Relaxed structures from a DFT study of CH3 adsorbed on Mo(110)

They can include metastable forms and reference structures, such as a clean host or a free molecule. Learned potentials proposed many of the starting structures, and made any amorphous part.

A slab (CH3Mo64), relaxed in rev-vdW-DF2 with the first 32 atoms held:
68
Lattice="10.9074 0 0 -3.6358 10.2836 0 0 0 22.5" pbc="T T F"
Mo 0 0 6
Mo 2.727 0 6
Mo 5.454 0 6
Mo 8.181 0 6
Mo -0.909 2.571 6
Mo 1.818 2.571 6
Mo 4.545 2.571 6
Mo 7.272 2.571 6
Mo -1.818 5.142 6
Mo 0.909 5.142 6
Mo 3.636 5.142 6
Mo 6.363 5.142 6
Mo -2.727 7.713 6
Mo 0 7.713 6
Mo 2.727 7.713 6
Mo 5.454 7.713 6
Mo 0.909 1.285 8.226
Mo 3.636 1.285 8.226
Mo 6.363 1.285 8.226
Mo 9.089 1.285 8.226
Mo 0 3.856 8.226
Mo 2.727 3.856 8.226
Mo 5.454 3.856 8.226
Mo 8.181 3.856 8.226
Mo -0.909 6.427 8.226
Mo 1.818 6.427 8.226
Mo 4.545 6.427 8.226
Mo 7.272 6.427 8.226
Mo -1.818 8.998 8.226
Mo 0.909 8.998 8.226
Mo 3.636 8.998 8.226
Mo 6.363 8.998 8.226
Mo 8.18 0 10.466
Mo 10.905 0 10.462
Mo 1.813 2.568 10.464
Mo 4.545 2.571 10.455
Mo 7.273 2.573 10.466
Mo 9.998 2.557 10.452
Mo -1.81 5.138 10.474
Mo 0.909 5.142 10.468
Mo 3.636 5.148 10.464
Mo 6.364 5.144 10.459
Mo 0.006 7.706 10.474
Mo 2.74 7.718 10.452
Mo 5.453 7.715 10.462
Mo 8.177 7.715 10.456
Mo -0.911 10.281 10.459
Mo 1.817 10.282 10.466
Mo 0.908 1.308 12.602
Mo 3.637 1.283 12.606
Mo 6.369 1.281 12.595
Mo 9.099 1.293 12.603
Mo 2.794 3.809 12.59
Mo 0.038 3.868 12.635
Mo 5.456 3.857 12.606
Mo 8.166 3.86 12.591
Mo 1.82 6.388 12.635
Mo 4.523 6.42 12.602
Mo 7.271 6.423 12.598
Mo -0.946 6.454 12.626
Mo -1.814 9 12.598
Mo 0.9 9.011 12.591
Mo 3.632 8.987 12.603
Mo 6.361 9 12.592
C 0.285 5.583 14.337
H 0.238 4.526 14.733
H 1.266 5.98 14.733
H -0.495 6.135 14.915
